Relaxed structures from a DFT study of Mo(CO)6 adsorbed on 4H-SiC(0001), with one OH on each top Si atom

They can include metastable forms and reference structures, such as a clean host or a free molecule. Learned potentials proposed many of the starting structures, and made any amorphous part.

A slab (C54H24MoO18Si48), relaxed in r2SCAN+rVV10 with the first 36 atoms held:
145
Lattice="10.6518 0 0 -5.3259 9.2248 0 0 0 32" pbc="T T F"
H 0 0 5
H 5.326 0 5
H 2.663 1.538 5
H 7.989 1.538 5
H 0 3.075 5
H 5.326 3.075 5
H -2.663 4.613 5
H 2.663 4.613 5
H 0 6.15 5
H 5.326 6.15 5
H -2.663 7.688 5
H 2.663 7.688 5
C 0 0 6.098
C 5.326 0 6.098
C 2.663 1.537 6.098
C 7.989 1.537 6.098
C 0 3.075 6.098
C 5.326 3.075 6.098
C -2.663 4.612 6.098
C 2.663 4.612 6.098
C 0 6.15 6.098
C 5.326 6.15 6.098
C -2.663 7.687 6.098
C 2.663 7.687 6.098
Si 3.551 0 6.729
Si 8.877 0 6.729
Si 0.888 1.537 6.729
Si 6.213 1.537 6.729
Si -1.775 3.075 6.729
Si 3.551 3.075 6.729
Si 0.888 4.612 6.729
Si 6.213 4.612 6.729
Si -1.775 6.15 6.729
Si 3.551 6.15 6.729
Si -4.438 7.687 6.729
Si 0.888 7.687 6.729
C 3.551 0.002 8.617
C 8.876 0.001 8.617
C 0.888 1.537 8.617
C 6.213 1.536 8.617
C -1.775 3.076 8.617
C 3.551 3.076 8.617
C 0.887 4.612 8.617
C 6.214 4.611 8.617
C -1.775 6.151 8.617
C 3.551 6.151 8.617
C -4.438 7.686 8.617
C 0.887 7.686 8.617
Si 2.663 1.54 9.246
Si 7.989 1.539 9.246
Si 0 3.074 9.247
Si 5.326 3.073 9.246
Si -2.663 4.614 9.247
Si 2.663 4.614 9.246
Si 0 6.148 9.247
Si 5.326 6.148 9.246
Si -2.663 7.689 9.246
Si 2.663 7.689 9.246
Si -5.326 9.223 9.246
Si 0 9.223 9.246
C 2.663 1.543 11.129
C 7.989 1.542 11.13
C 0 3.072 11.13
C 5.326 3.07 11.13
C -2.663 4.617 11.13
C 2.663 4.617 11.129
C -0.001 6.145 11.131
C 5.326 6.146 11.129
C -2.663 7.692 11.129
C 2.663 7.692 11.129
C 0 9.221 11.13
C 5.326 9.221 11.128
Si 1.775 0.007 11.763
Si 7.101 0.006 11.765
Si 4.438 1.531 11.765
Si 9.764 1.532 11.764
Si 1.775 3.082 11.765
Si 7.101 3.081 11.765
Si -0.888 4.606 11.767
Si 4.438 4.606 11.763
Si -3.55 6.156 11.763
Si 1.775 6.156 11.764
Si -0.888 7.681 11.765
Si 4.438 7.682 11.763
C 1.78 0.018 13.655
C 7.106 0.017 13.657
C 4.443 1.521 13.657
C 9.77 1.522 13.654
C 1.781 3.093 13.657
C 7.105 3.09 13.658
C -0.883 4.596 13.663
C 4.444 4.597 13.654
C -3.544 6.167 13.654
C 1.78 6.167 13.656
C -0.883 7.671 13.657
C 4.443 7.672 13.654
Si 2.674 1.558 14.265
Si 8.002 1.556 14.264
Si 0.012 3.056 14.267
Si 5.336 3.057 14.267
Si -2.654 4.63 14.268
Si 2.676 4.633 14.266
Si 0.012 6.133 14.267
Si 5.339 6.132 14.259
Si -2.652 7.708 14.262
Si 2.675 7.707 14.264
Si -5.314 9.206 14.264
Si 0.012 9.207 14.267
O 2.773 1.634 15.915
O 8.13 1.62 15.91
O 0.113 2.973 15.916
O 5.424 2.986 15.915
O -2.579 4.707 15.919
O 2.781 4.709 15.914
O 0.135 6.072 15.914
O 5.446 6.056 15.909
O -2.555 7.789 15.911
O 2.788 7.777 15.912
O -5.212 9.126 15.914
O 0.118 9.137 15.916
H 1.975 2.011 16.319
H -0.684 2.592 16.318
H 4.627 2.602 16.314
H 1.993 5.094 16.328
H 7.259 5.08 16.297
H 4.63 5.731 16.321
H 1.987 8.121 16.336
H -3.352 8.167 16.313
H -0.677 8.772 16.334
H 4.637 8.764 16.32
H 7.328 1.921 16.363
H -0.67 5.776 16.365
O -1.697 6.301 18.496
O 6.805 2.218 18.561
O 4.204 6.03 18.614
C 6.764 3.197 19.149
C -2.533 5.807 19.096
C 5.118 5.633 19.172
Mo 6.693 4.91 20.279
C 6.621 6.608 21.434
C 5.334 4.008 21.524
C 8.211 4.178 21.45
O -1.602 3.769 22.107
O -4.073 7.55 22.076
O 4.584 3.505 22.222

A slab (C54H24MoO18Si48), relaxed in r2SCAN+rVV10 with the first 36 atoms held:
145
Lattice="10.6518 0 0 -5.3259 9.2248 0 0 0 32" pbc="T T F"
H 0 0 5
H 5.326 0 5
H 2.663 1.538 5
H 7.989 1.538 5
H 0 3.075 5
H 5.326 3.075 5
H -2.663 4.613 5
H 2.663 4.613 5
H 0 6.15 5
H 5.326 6.15 5
H -2.663 7.688 5
H 2.663 7.688 5
C 0 0 6.098
C 5.326 0 6.098
C 2.663 1.537 6.098
C 7.989 1.537 6.098
C 0 3.075 6.098
C 5.326 3.075 6.098
C -2.663 4.612 6.098
C 2.663 4.612 6.098
C 0 6.15 6.098
C 5.326 6.15 6.098
C -2.663 7.687 6.098
C 2.663 7.687 6.098
Si 3.551 0 6.729
Si 8.877 0 6.729
Si 0.888 1.537 6.729
Si 6.213 1.537 6.729
Si -1.775 3.075 6.729
Si 3.551 3.075 6.729
Si 0.888 4.612 6.729
Si 6.213 4.612 6.729
Si -1.775 6.15 6.729
Si 3.551 6.15 6.729
Si -4.438 7.687 6.729
Si 0.888 7.687 6.729
C 3.551 0.001 8.617
C 8.877 0.001 8.617
C 0.888 1.536 8.617
C 6.214 1.536 8.617
C -1.775 3.076 8.617
C 3.551 3.076 8.617
C 0.888 4.612 8.617
C 6.214 4.611 8.617
C -1.775 6.151 8.617
C 3.551 6.151 8.617
C -4.438 7.686 8.617
C 0.888 7.686 8.617
Si 2.663 1.539 9.246
Si 7.989 1.539 9.245
Si 0 3.074 9.246
Si 5.326 3.073 9.246
Si -2.662 4.614 9.246
Si 2.664 4.614 9.246
Si 0 6.148 9.247
Si 5.327 6.148 9.246
Si -2.662 7.689 9.247
Si 2.663 7.689 9.246
Si -5.325 9.223 9.246
Si 0.001 9.223 9.246
C 2.664 1.542 11.13
C 7.989 1.542 11.128
C 0.001 3.071 11.129
C 5.326 3.071 11.129
C -2.662 4.618 11.13
C 2.664 4.617 11.129
C 0.001 6.145 11.131
C 5.327 6.145 11.129
C -2.662 7.692 11.131
C 2.664 7.692 11.129
C 0.001 9.22 11.13
C 5.327 9.22 11.129
Si 1.776 0.007 11.765
Si 7.102 0.006 11.764
Si 4.44 1.531 11.763
Si 9.765 1.531 11.761
Si 1.776 3.082 11.763
Si 7.102 3.082 11.762
Si -0.887 4.606 11.766
Si 4.439 4.606 11.764
Si -3.55 6.157 11.766
Si 1.776 6.157 11.765
Si -0.887 7.681 11.767
Si 4.439 7.68 11.763
C 1.78 0.018 13.659
C 7.108 0.018 13.657
C 4.446 1.52 13.654
C 9.77 1.52 13.651
C 1.782 3.093 13.655
C 7.107 3.093 13.653
C -0.881 4.594 13.659
C 4.444 4.595 13.657
C -3.544 6.169 13.658
C 1.781 6.168 13.656
C -0.882 7.67 13.66
C 4.444 7.669 13.653
Si 2.678 1.559 14.261
Si 8.003 1.56 14.259
Si 0.014 3.053 14.262
Si 5.34 3.054 14.264
Si -2.652 4.632 14.266
Si 2.676 4.633 14.266
Si 0.013 6.129 14.27
Si 5.338 6.13 14.265
Si -2.651 7.709 14.271
Si 2.676 7.708 14.264
Si 0.013 9.205 14.267
Si 5.335 9.205 14.262
O 2.791 1.64 15.908
O 8.11 1.646 15.909
O 0.11 2.954 15.912
O 5.443 2.974 15.913
O -2.558 4.705 15.913
O 2.771 4.712 15.916
O 0.134 6.05 15.916
O 5.434 6.056 15.915
O -2.541 7.786 15.918
O 2.793 7.784 15.913
O -5.242 9.126 15.913
O 0.122 9.135 15.914
H 1.994 2.002 16.324
H 7.302 1.999 16.316
H -0.693 2.563 16.295
H 4.65 2.59 16.319
H 1.978 5.105 16.315
H 7.304 5.09 16.322
H 4.638 5.677 16.319
H -3.318 8.176 16.347
H 2.011 8.163 16.344
H 4.619 8.706 16.29
H -0.671 8.767 16.334
H -0.647 5.681 16.357
O 7.667 0.204 18.536
O 1.652 0.446 18.503
O -0.843 4.459 18.477
C -0.809 3.466 19.038
C 8.485 0.78 19.085
C 0.785 0.932 19.064
Mo -0.729 1.759 20.188
C 0.682 2.694 21.347
C 10.02 0.131 21.431
C 8.44 2.543 21.37
O 7.619 2.974 22.035
O 1.465 3.212 21.995
O 4.753 8.459 22.135

A slab (C54H24MoO18Si48), relaxed in r2SCAN+rVV10 with the first 36 atoms held:
145
Lattice="10.6518 0 0 -5.3259 9.2248 0 0 0 32" pbc="T T F"
H 0 0 5
H 5.326 0 5
H 2.663 1.538 5
H 7.989 1.538 5
H 0 3.075 5
H 5.326 3.075 5
H -2.663 4.613 5
H 2.663 4.613 5
H 0 6.15 5
H 5.326 6.15 5
H -2.663 7.688 5
H 2.663 7.688 5
C 0 0 6.098
C 5.326 0 6.098
C 2.663 1.537 6.098
C 7.989 1.537 6.098
C 0 3.075 6.098
C 5.326 3.075 6.098
C -2.663 4.612 6.098
C 2.663 4.612 6.098
C 0 6.15 6.098
C 5.326 6.15 6.098
C -2.663 7.687 6.098
C 2.663 7.687 6.098
Si 3.551 0 6.729
Si 8.877 0 6.729
Si 0.888 1.537 6.729
Si 6.213 1.537 6.729
Si -1.775 3.075 6.729
Si 3.551 3.075 6.729
Si 0.888 4.612 6.729
Si 6.213 4.612 6.729
Si -1.775 6.15 6.729
Si 3.551 6.15 6.729
Si -4.438 7.687 6.729
Si 0.888 7.687 6.729
C 3.551 0.001 8.617
C 8.877 0.001 8.617
C 0.888 1.536 8.617
C 6.214 1.536 8.617
C -1.775 3.076 8.617
C 3.551 3.076 8.617
C 0.888 4.611 8.617
C 6.214 4.611 8.617
C -1.775 6.151 8.617
C 3.551 6.151 8.617
C -4.438 7.686 8.617
C 0.888 7.686 8.617
Si 2.664 1.539 9.246
Si 7.989 1.539 9.246
Si 0.001 3.073 9.246
Si 5.326 3.073 9.247
Si -2.662 4.614 9.245
Si 2.664 4.614 9.246
Si 0 6.148 9.247
Si 5.326 6.148 9.246
Si -2.662 7.689 9.246
Si 2.663 7.689 9.246
Si -5.325 9.223 9.246
Si 0 9.223 9.247
C 2.665 1.542 11.129
C 7.99 1.542 11.129
C 0.001 3.07 11.129
C 5.327 3.07 11.13
C -2.662 4.616 11.128
C 2.664 4.617 11.129
C 0.001 6.145 11.13
C 5.327 6.145 11.128
C -2.662 7.692 11.129
C 2.664 7.691 11.129
C 0.001 9.22 11.13
C 5.327 9.22 11.129
Si 1.776 0.007 11.763
Si 7.102 0.006 11.764
Si 4.44 1.531 11.766
Si 9.765 1.531 11.764
Si 1.777 3.082 11.764
Si 7.102 3.082 11.764
Si -0.887 4.606 11.764
Si 4.439 4.606 11.764
Si -3.549 6.156 11.761
Si 1.776 6.156 11.765
Si -0.887 7.681 11.765
Si 4.439 7.681 11.763
C -3.543 6.166 13.649
C 1.781 0.018 13.654
C 7.108 0.016 13.654
C 4.446 1.52 13.659
C 9.771 1.521 13.655
C 1.783 3.092 13.654
C 7.108 3.092 13.657
C -0.881 4.595 13.657
C 4.445 4.596 13.656
C 1.782 6.167 13.658
C -0.882 7.671 13.658
C 4.445 7.671 13.655
Si 2.676 1.557 14.265
Si 8.002 1.556 14.264
Si 0.015 3.054 14.264
Si 5.34 3.056 14.268
Si -2.65 4.633 14.264
Si 2.677 4.632 14.266
Si 0.013 6.13 14.265
Si 5.341 6.131 14.259
Si -2.653 7.707 14.261
Si 2.676 7.708 14.266
Si -5.313 9.206 14.264
Si 0.014 9.204 14.268
O 2.776 1.633 15.914
O 8.106 1.629 15.91
O 0.132 2.982 15.91
O 5.443 2.985 15.917
O -2.561 4.724 15.917
O 2.784 4.707 15.913
O 0.106 6.05 15.915
O 5.463 6.06 15.906
O -2.574 7.778 15.909
O 2.78 7.784 15.914
O -5.21 9.133 15.913
O 0.133 9.13 15.915
H 1.979 2.009 16.32
H 7.307 1.989 16.326
H -0.652 2.614 16.348
H 4.641 2.628 16.33
H 1.988 5.072 16.329
H 7.288 5.122 16.294
H -0.698 5.676 16.309
H 4.678 5.695 16.343
H -3.367 8.177 16.302
H 1.985 8.161 16.323
H 4.641 8.775 16.326
H -0.646 8.759 16.356
O -1.385 2.954 18.498
O -1.072 7.648 18.48
O 5.383 5.383 18.755
C -1.768 3.846 19.098
C -1.592 6.822 19.07
C 6.407 5.404 19.26
Mo -2.453 5.388 20.272
C -0.699 5.328 21.336
C -3.144 6.895 21.484
C 7.402 4.004 21.559
O 0.275 5.292 21.93
O -3.528 7.731 22.159
O 6.965 3.236 22.281
